Relaxed structures: amorphous Ca70Cu30

A learned potential made each cell by melting and quenching, and DFT then relaxed it at 0 K.

A cell of the glass, with its volume free (Ca70Cu30), relaxed in r2SCAN:
100
Lattice="14.7773 0 0 0 14.7773 0 0 0 14.7773" pbc="T T T"
Ca 1.963 7.576 0.102
Ca 2.838 14.19 0.138
Ca 7.299 5.747 0.499
Ca 11.62 7.803 0.508
Cu 4.714 1.559 0.647
Ca 11.372 11.525 0.813
Ca 5.298 8.85 1.004
Ca 8.177 12.906 1.033
Cu 11.149 1.642 1.112
Ca 13.683 14.677 1.311
Ca 0.015 10.624 1.581
Cu 6.401 0.277 2.063
Cu 10.651 14.172 2.092
Ca 1.912 2.089 2.291
Ca 13.184 3.493 2.337
Ca 4.917 12.256 2.387
Ca 8.527 9.431 2.634
Cu 4.071 0.226 2.703
Ca 2.941 5.523 2.907
Ca 14.334 7.052 2.972
Ca 5.637 2.889 3.178
Cu 11.941 1.121 3.33
Ca 9.14 1.807 3.277
Ca 10.202 5.671 3.365
Cu 9.823 12.084 3.36
Ca 2.963 9.324 3.702
Ca 1.546 13.361 3.683
Cu 14.214 0.936 4.091
Ca 11.665 9.574 4.158
Ca 6.055 6.796 4.324
Ca 12.217 13.323 4.521
Ca 7.46 13.747 4.492
Ca 6.41 10.222 5.501
Ca 0.673 3.183 5.612
Ca 3.979 0.355 5.672
Cu 6.645 1.611 5.735
Ca 14.668 10.252 5.735
Ca 11.947 2.469 5.988
Ca 8.028 4.044 6.293
Ca 1.897 6.997 6.272
Ca 13.141 6.261 6.372
Ca 9.247 7.699 6.378
Cu 4.306 8.533 6.442
Ca 4.085 4.11 6.461
Ca 9.772 11.596 6.715
Ca 3.146 11.364 7.001
Ca 0.03 14.217 7.028
Cu 12.666 11.831 7.096
Ca 9.063 0.515 7.35
Cu 1.235 4.798 7.961
Cu 14.716 8.419 8.038
Cu 13.722 3.852 8.132
Ca 6.339 12.721 8.144
Ca 6.01 6.94 8.263
Cu 5.316 9.792 8.272
Cu 13.394 1.503 8.511
Ca 11.94 9.144 8.552
Ca 5.891 1.84 8.748
Cu 11.077 2.158 8.774
Ca 10.733 5.022 8.81
Cu 8.753 3.003 8.864
Ca 1.421 2.211 9.231
Ca 14.638 11.284 9.318
Ca 11.832 13.908 9.287
Ca 2.594 8.543 9.385
Cu 9.098 12.71 9.519
Ca 8.095 9.711 9.637
Cu 7.587 14.557 9.801
Ca 14.421 6.147 9.998
Cu 14.501 0.013 10.199
Ca 3.466 4.858 10.169
Ca 2.528 13.599 10.494
Cu 5.395 13.951 10.546
Ca 9.306 1.543 11.097
Ca 12.916 2.784 11.087
Ca 4.81 10.844 11.055
Ca 7.451 4.683 11.169
Cu 1.739 10.803 11.408
Cu 1.14 4.147 11.687
Ca 10.949 11.205 11.663
Ca 10.604 7.187 11.758
Cu 1.883 6.386 12.204
Cu 2.47 8.696 12.241
Ca 7.6 13.075 12.243
Ca 4.94 1.331 12.325
Ca 5.045 7.42 12.32
Ca 14.292 9.001 12.444
Ca 14.439 12.799 12.681
Cu 4.619 13.187 12.727
Ca 0.781 1.601 12.987
Ca 8.116 9.528 13.617
Ca 11.142 14.695 13.631
Ca 14.294 5.093 13.896
Ca 2.923 10.934 14.01
Ca 10.624 4.034 14.145
Ca 3.569 4.228 14.054
Cu 12.919 2.302 14.285
Cu 5.803 11.632 14.259
Cu 5.752 14.147 14.649
Ca 7.712 1.734 14.69

A cell of the glass, with its volume free (Ca70Cu30), relaxed in r2SCAN:
100
Lattice="14.6801 0 0 0 14.6801 0 0 0 14.6801" pbc="T T T"
Cu 11.882 2.348 0.246
Cu 8.865 10.57 0.345
Cu 13.134 11.585 0.424
Cu 2.958 4.871 0.487
Cu 9.939 0.881 0.557
Ca 9.227 3.689 0.825
Ca 4.807 13.902 0.832
Ca 1.1 13.487 0.87
Ca 0.721 6.87 1.228
Ca 0.023 2.87 1.319
Ca 4.58 7.202 1.302
Cu 7.331 12.201 1.739
Ca 5.419 3.144 1.857
Ca 3.031 10.552 1.909
Cu 2.826 1.276 2.157
Cu 11.931 3.794 2.228
Ca 10.457 12.127 2.236
Cu 13.38 13.031 2.451
Ca 7.96 0.336 2.868
Ca 11.757 0.935 2.919
Ca 7.447 9.618 2.852
Ca 13.679 10.135 2.917
Ca 11.419 6.591 3.051
Cu 3.01 13.593 3.096
Ca 2.516 4.339 3.44
Ca 7.378 6.097 3.517
Ca 0.644 0.431 4.086
Ca 5.333 12.137 4.282
Ca 9.687 3.685 4.607
Ca 4.313 1.028 4.746
Ca 3.847 7.945 4.74
Ca 13.446 3.696 4.969
Ca 1.586 11.709 4.969
Ca 0.399 7.382 5.134
Ca 10.329 9.405 5.196
Ca 12.599 12.965 5.407
Cu 9.368 6.65 5.687
Ca 8.508 12.687 5.927
Ca 5.115 4.608 6.114
Cu 2.347 5.576 6.056
Cu 13.758 1.018 6.483
Ca 6.94 8.342 6.614
Ca 10.869 0.991 6.9
Ca 1.815 2.869 6.987
Ca 12.158 6.395 6.999
Ca 13.373 9.794 7.044
Ca 7.356 1.694 7.102
Cu 10.847 3.827 7.252
Cu 0.346 5.464 7.439
Ca 3.756 10.471 7.577
Cu 4.591 2.13 7.822
Ca 0.847 13.807 7.932
Ca 4.757 13.925 7.894
Ca 8.412 5.017 8.023
Ca 13.247 3.125 8.617
Ca 2.852 7.031 8.56
Cu 14.63 7.548 8.65
Ca 9.782 8.211 8.818
Ca 10.789 11.743 8.764
Ca 6.956 11.145 9.203
Cu 11.076 5.251 9.326
Cu 10.276 2.855 9.455
Ca 0.67 10.446 9.552
Cu 2.956 12.471 9.67
Cu 5.903 1.294 9.799
Ca 5.257 4.133 9.982
Ca 8.58 14.462 9.997
Cu 7.945 2.657 10.147
Ca 12.582 14.564 10.055
Ca 2.819 1.467 10.196
Ca 0.489 5.096 10.643
Ca 6.417 7.704 10.716
Ca 12.576 7.516 10.886
Cu 0.883 8.002 10.972
Cu 12.088 4.078 11.129
Ca 3.615 10.033 11.303
Ca 9.255 5.165 11.562
Ca 5.001 13.43 11.658
Ca 12.754 11.307 11.877
Cu 10.579 13.13 11.855
Ca 9.226 10.284 12.024
Ca 1.302 13.31 11.971
Ca 10.411 1.836 12.326
Ca 14.107 2.268 12.511
Ca 2.906 6.655 12.698
Ca 6.722 1.787 12.756
Cu 14.634 6.977 13.01
Ca 5.956 5.122 13.589
Ca 0.715 9.831 13.662
Ca 2.973 2.357 13.837
Cu 0.88 4.755 13.795
Cu 3.219 11.678 13.812
Ca 12.457 5.143 13.992
Cu 10.857 11.658 13.99
Ca 8.453 13.401 13.955
Cu 3.458 9.196 14.111
Ca 6.034 10.456 14.143
Ca 12.356 14.161 14.241
Ca 11.833 8.961 14.641
Ca 8.523 7.52 14.652

A cell of the glass, with its volume free (Ca70Cu30), relaxed in r2SCAN:
100
Lattice="14.7331 0 0 0 14.7331 0 0 0 14.7331" pbc="T T T"
Ca 13.085 12.669 0.29
Cu 8.239 13.03 0.48
Cu 11.581 9.745 0.823
Ca 4.02 7.215 0.957
Ca 6.005 3.133 1.246
Ca 2.223 3.488 1.333
Cu 9.117 9.172 1.272
Ca 14.337 6.587 1.357
Cu 8.268 1.544 1.576
Cu 6.468 8.928 1.602
Cu 7.538 11.024 1.598
Ca 13.643 1.405 1.845
Ca 7.829 6.42 2.238
Ca 2.084 13.504 2.214
Ca 14.218 10.024 2.389
Ca 10.095 11.791 2.494
Ca 6.697 13.916 2.643
Cu 8.791 3.589 2.673
Ca 4.293 10.475 2.821
Ca 11.536 4.479 2.925
Ca 10.36 0.879 3.329
Ca 11.064 8.147 3.324
Cu 5.293 7.815 3.483
Cu 13.662 6.888 4.231
Ca 1.905 7.723 4.184
Ca 0.092 4.16 4.324
Ca 7.563 9.772 4.322
Ca 12.793 13.038 4.282
Ca 3.912 1.375 4.432
Ca 4.676 5.096 4.459
Cu 12.607 2.114 4.64
Cu 9.049 5.049 4.633
Ca 7.476 2.355 4.826
Cu 6.977 6.972 4.984
Ca 0.371 0.636 5.361
Cu 10.441 3.039 5.399
Ca 1.536 11.588 5.542
Cu 9.236 7.353 5.572
Ca 5.069 12.723 5.812
Ca 13.489 9.34 5.855
Ca 9.162 13.564 6.237
Cu 11.485 0.67 6.261
Ca 4.746 8.451 6.374
Ca 11.348 5.734 6.475
Cu 5.292 3.134 6.586
Ca 10.209 9.967 6.861
Cu 1.644 8.911 6.986
Cu 7.676 8.359 7.081
Ca 2.433 3.394 7.19
Ca 7.513 5.307 7.173
Ca 0.012 6.468 7.186
Ca 13.059 2.671 7.588
Ca 13.147 12.965 7.853
Ca 9.434 2.229 8.038
Ca 5.991 0.762 8.112
Cu 11.953 8.035 8.171
Cu 9.567 7.373 8.349
Ca 2.505 14.41 8.335
Ca 6.931 11.005 8.439
Cu 11.484 0.299 8.819
Ca 3.083 10.724 8.761
Ca 14.262 9.447 9.341
Ca 2.834 7.201 9.416
Ca 5.035 3.972 9.525
Ca 6.752 7.869 9.824
Cu 2.496 2.083 9.862
Ca 0.582 4.303 10.13
Ca 9.047 13.49 10.113
Ca 14.551 0.884 10.475
Ca 12.37 6.281 10.457
Ca 10.183 9.415 10.456
Cu 4.58 1.327 10.769
Ca 8.941 5.274 10.833
Ca 5.217 13.165 10.986
Ca 11.273 2.13 11.185
Ca 1.107 12.207 11.337
Cu 1.535 9.332 11.443
Ca 12.25 13.048 11.446
Cu 2.685 0.072 11.496
Cu 7.384 11.071 11.606
Ca 7.267 1.733 11.86
Ca 4.371 9.512 11.954
Ca 2.845 3.094 12.484
Ca 1.465 6.759 12.835
Cu 7.715 13.355 12.801
Ca 5.621 5.419 12.85
Ca 13.433 9.444 13.043
Cu 3.16 12.889 13.162
Cu 12.921 0.675 13.304
Ca 13.502 3.725 13.633
Ca 7.486 8.428 13.612
Ca 9.702 11.15 13.666
Ca 0.948 0.165 13.783
Ca 4.548 0.453 14.073
Ca 10.214 0.18 14.277
Ca 10.884 7.149 14.258
Ca 5.743 11.744 14.33
Ca 1.964 10.467 14.414
Cu 7.337 0.391 14.498
Ca 9.338 3.703 14.492

A cell of the glass, with its volume free (Ca70Cu30), relaxed in r2SCAN:
100
Lattice="14.683 0 0 0 14.683 0 0 0 14.683" pbc="T T T"
Cu 6.982 5.18 0.073
Cu 9.079 10.22 0.529
Ca 2.772 8.049 0.601
Cu 9.302 5.745 0.664
Cu 5.056 14.66 0.808
Ca 2.277 4.141 1.039
Cu 14.384 8.411 1.022
Cu 4.803 5.59 1.095
Cu 6.756 10.679 1.158
Ca 0.89 11.209 1.285
Cu 7.567 0.728 1.523
Ca 6.711 7.662 1.516
Cu 9.7 8.003 1.557
Ca 13.497 2.207 1.661
Cu 3.829 1.848 1.805
Ca 10.101 13.522 1.781
Ca 9.877 2.913 1.984
Cu 0.7 6.446 2.009
Ca 11.993 9.993 2.072
Ca 12.307 6.204 2.165
Ca 6.461 3.774 2.605
Cu 1.564 1.877 2.832
Ca 6.579 12.95 2.993
Ca 3.003 13.988 2.987
Cu 5.65 0.928 3.065
Ca 13.621 13.59 3.302
Ca 4.362 10.145 3.41
Ca 8.639 10.071 3.396
Cu 11.373 0.86 3.648
Ca 3.699 6.268 3.829
Ca 9.153 6.211 3.898
Ca 0.579 8.595 3.877
Cu 11.972 3.225 4.022
Ca 0.213 4.591 4.326
Ca 8.225 1.057 4.595
Ca 3.746 2.521 4.702
Cu 12.431 7.894 4.74
Cu 9.647 3.514 5.004
Ca 10.459 12.931 5.231
Ca 0.416 1.215 5.532
Ca 1.842 12.085 5.874
Ca 6.462 8.139 6.01
Ca 13.204 10.769 5.994
Cu 4.644 11.061 6.115
Ca 11.725 5.128 6.186
Ca 5.025 14.225 6.181
Ca 11.523 1.503 6.433
Ca 6.767 4.094 6.524
Ca 10.299 8.935 6.487
Ca 7.391 11.645 6.804
Ca 2.998 8.672 7.042
Ca 14.128 7.392 7.214
Cu 9.462 3.33 7.417
Cu 4.881 2.025 7.638
Ca 3.013 4.625 7.56
Ca 7.936 0.884 8.428
Ca 9.091 6.076 8.359
Ca 14.277 3.484 8.643
Ca 13.748 13.795 8.679
Ca 2.489 0.766 8.806
Ca 4.04 11.893 8.898
Ca 10.436 12.691 8.95
Cu 5.315 0.127 9.297
Ca 0.553 10.401 9.256
Cu 8.301 3.653 9.517
Ca 5.382 6.932 9.5
Ca 8.249 9.288 9.742
Ca 11.931 9.55 9.855
Ca 10.818 2.345 10.07
Ca 5.599 3.069 10.259
Ca 12.207 6.074 10.382
Ca 1.344 6.691 10.417
Ca 7.001 12.607 10.574
Cu 9.266 14.386 11.048
Cu 13.068 12.077 11.138
Cu 11.646 14.075 11.33
Cu 7.083 0.713 11.389
Cu 14.023 4.191 11.596
Ca 3.483 9.558 11.721
Ca 13.87 1.288 11.79
Cu 8.313 2.756 11.795
Ca 2.18 3.332 11.803
Ca 1.272 12.772 11.823
Ca 8.281 5.651 12.006
Ca 4.376 14.562 12.092
Ca 10.254 11.662 12.555
Ca 14.154 9.683 12.897
Ca 4.657 5.984 12.992
Ca 6.991 9.429 13.155
Ca 9.86 0.977 13.483
Ca 11.589 4.153 13.497
Ca 10.742 8.017 13.627
Cu 14.661 3.217 13.773
Ca 14.611 6.148 13.777
Ca 6.021 2.43 14.046
Cu 8.725 3.691 14.057
Ca 7.321 13.266 14.101
Ca 13.027 13.337 14.056
Ca 1.781 0.657 14.675
Ca 4.205 11.806 14.653

A cell of the glass, with its volume free (Ca70Cu30), relaxed in r2SCAN:
100
Lattice="14.7951 0 0 0 14.7951 0 0 0 14.7951" pbc="T T T"
Cu 1.363 0.032 0.118
Ca 4.331 3.42 0.117
Ca 4.178 10.722 0.088
Ca 0.898 4.56 0.271
Ca 4.275 14.524 0.321
Ca 9.951 9.146 0.383
Ca 1.799 7.758 0.686
Ca 5.561 7.077 1.036
Cu 1.457 10.575 1.034
Cu 1.829 2.104 1.066
Cu 13.761 6.417 1.3
Ca 11.238 12.893 1.251
Ca 13.575 9.524 1.768
Ca 13.892 1.198 1.856
Ca 10.317 2.327 1.985
Cu 13.364 4.14 2.17
Cu 8.314 7.222 2.275
Ca 0.81 12.92 2.448
Ca 7.268 10.062 2.507
Ca 11.23 6.218 2.73
Ca 6.577 2.638 2.815
Cu 8.629 4.805 2.844
Cu 0.691 3.236 3.149
Ca 3.291 5.186 3.158
Cu 6.524 5.761 3.446
Ca 2.94 1.274 3.455
Ca 2.347 9.529 3.658
Ca 4.874 12.565 3.827
Ca 14.661 6.301 4.012
Ca 10.591 10.269 4.101
Ca 8.857 14.238 4.377
Cu 0.264 0.996 4.649
Ca 12.62 13.855 4.829
Ca 12.874 3.004 4.995
Ca 5.283 8.106 5.076
Ca 8.732 7.108 5.169
Cu 11.953 7.799 5.275
Ca 9.031 3.13 5.436
Ca 13.902 9.978 5.511
Cu 2.604 6.878 5.597
Ca 5.412 4.539 5.899
Ca 1.742 13.402 5.95
Ca 1.706 3.461 6.074
Ca 5.464 0.79 6.159
Ca 7.638 11.214 6.296
Cu 10.83 0.926 6.742
Ca 11.538 5.602 7.349
Ca 2.583 9.886 7.371
Ca 0.235 6.895 7.459
Cu 14.056 4.086 7.694
Ca 13.874 0.902 7.793
Ca 10.735 9.218 7.77
Cu 10.208 2.914 8.044
Ca 10.722 13.054 8.033
Ca 14.075 12.044 8.369
Ca 4.957 12.491 8.387
Ca 8.267 0.81 8.539
Ca 8.05 5.039 8.477
Ca 3.76 6.498 8.463
Ca 6.902 8.487 8.715
Ca 2.677 0.507 8.827
Cu 2.028 12.538 8.857
Cu 12.342 3.101 8.968
Cu 11.244 0.91 9.32
Ca 5.147 3.006 9.599
Cu 1.66 8.318 9.576
Ca 1.41 3.825 9.653
Ca 13.672 8.956 10.13
Cu 1.287 10.62 10.137
Cu 0.339 14.125 10.233
Ca 8.127 11.565 10.422
Cu 12.655 13.789 10.384
Ca 13.188 5.3 10.583
Ca 4.007 9.592 10.897
Ca 9.978 3.373 10.959
Cu 14.252 11.995 11.116
Ca 13.545 1.672 11.243
Ca 9.881 7.469 11.159
Ca 5.9 14.586 11.49
Ca 2.53 12.825 11.721
Ca 1.691 6.687 11.884
Ca 5.746 5.677 12.017
Ca 10.264 14.61 12.017
Ca 11.539 11.118 12.106
Cu 3.108 4.165 12.247
Ca 2.288 1.443 12.442
Cu 5.02 2.507 12.371
Cu 0.451 3.826 12.379
Ca 6.979 9.089 13.051
Ca 0.652 10.175 13.079
Cu 4.14 8.082 13.416
Ca 14.013 13.712 13.438
Ca 12.844 7.346 13.612
Ca 7.593 2.028 13.759
Cu 0.03 1.943 14.027
Cu 3.464 5.889 14.019
Ca 12.391 3.707 14.09
Ca 7.774 12.71 14.522
Cu 1.896 12.567 14.559
Ca 8.833 5.522 14.66

A cell of the glass, with its volume free (Ca70Cu30), relaxed in r2SCAN:
100
Lattice="14.7421 0 0 0 14.7421 0 0 0 14.7421" pbc="T T T"
Ca 8.984 3.091 0.069
Ca 3.82 12.808 0.091
Ca 7.379 11.312 0.464
Ca 1.468 3.261 0.592
Ca 5.312 2.282 0.919
Ca 12.338 11.555 0.879
Cu 9.047 6.192 1.001
Cu 3.899 4.807 1.126
Cu 14.407 5.442 1.43
Cu 4.496 7.07 1.669
Ca 9.904 14.409 1.754
Ca 14.282 8.493 2.006
Ca 3.383 9.73 2.042
Ca 7.124 8.128 2.22
Ca 2.574 0.429 2.466
Cu 13.918 3.421 2.632
Ca 11.045 4.173 2.746
Ca 13.436 0.551 2.817
Ca 0.644 12.054 2.843
Ca 10.663 8.045 2.876
Ca 6.154 13.985 2.859
Cu 3.398 3.311 2.957
Ca 2.36 6.004 3.442
Cu 3.507 12.513 3.443
Cu 11.904 12.867 3.402
Ca 5.868 5.068 3.639
Cu 8.764 5.828 3.638
Cu 12.543 10.549 3.559
Cu 5.106 2.069 4.041
Ca 8.061 2.23 3.989
Cu 4.65 7.882 4.011
Ca 9.486 11.35 4.2
Ca 13.745 5.643 4.479
Ca 5.506 10.734 4.619
Cu 12.729 2.71 4.732
Cu 0.921 14.315 4.847
Ca 1.018 2.599 4.883
Ca 10.912 0.214 5.39
Cu 10.45 3.141 5.417
Cu 3.704 3.692 5.358
Ca 1.82 9.333 5.458
Cu 2.193 12.314 5.485
Ca 3.885 0.058 5.674
Cu 8.257 4.593 5.763
Ca 7.813 7.92 5.832
Ca 13.51 12.4 5.755
Cu 13.749 0.651 5.926
Ca 12.627 8.921 5.888
Ca 10.698 5.768 6.31
Ca 7.427 13.718 6.561
Ca 4.269 6.625 6.877
Cu 7.204 10.77 6.901
Ca 5.947 3.109 7.009
Ca 13.038 2.979 7.654
Ca 4.13 11.518 7.847
Ca 1.109 14.323 7.799
Ca 9.255 2.393 7.891
Ca 0.381 6.483 8.095
Ca 9.858 10.956 8.12
Ca 2.532 3.141 8.296
Ca 14.712 10.485 8.709
Ca 12.175 14.078 8.903
Cu 7.016 11.997 8.962
Ca 8.056 5.723 9.069
Ca 11.421 7.781 9.253
Ca 5.023 0.071 9.359
Ca 6.802 9.121 9.463
Ca 8.631 13.988 10.171
Ca 2.924 8.928 10.376
Ca 4.727 5.806 10.847
Cu 8.633 11.12 10.911
Ca 14.358 1.352 11.045
Ca 12.707 4.883 11.07
Cu 9.356 8.729 11.121
Ca 1.902 12.752 11.072
Ca 10.356 2.315 11.324
Ca 12.151 10.892 11.403
Ca 6.61 2.872 11.451
Ca 1.56 4.449 11.632
Ca 5.69 11.9 11.579
Cu 7.04 7.404 11.84
Ca 14.429 7.779 11.834
Cu 11.568 7.979 12.092
Ca 9.383 5.978 12.45
Cu 7.519 9.703 12.51
Ca 3.367 1.24 12.59
Ca 11.204 14.043 13.029
Cu 3.903 4.066 13.476
Ca 4.989 8.839 13.578
Ca 7.288 14.661 13.601
Cu 14.443 5.214 13.689
Ca 0.915 10.492 13.79
Cu 12.921 9.2 13.874
Ca 10.037 9.592 13.906
Cu 7.851 7.895 14.175
Ca 0.2 14.225 14.235
Ca 6.237 5.571 14.327
Ca 12.796 2.759 14.393
Ca 2.147 6.715 14.461
Ca 12.06 6.446 14.632
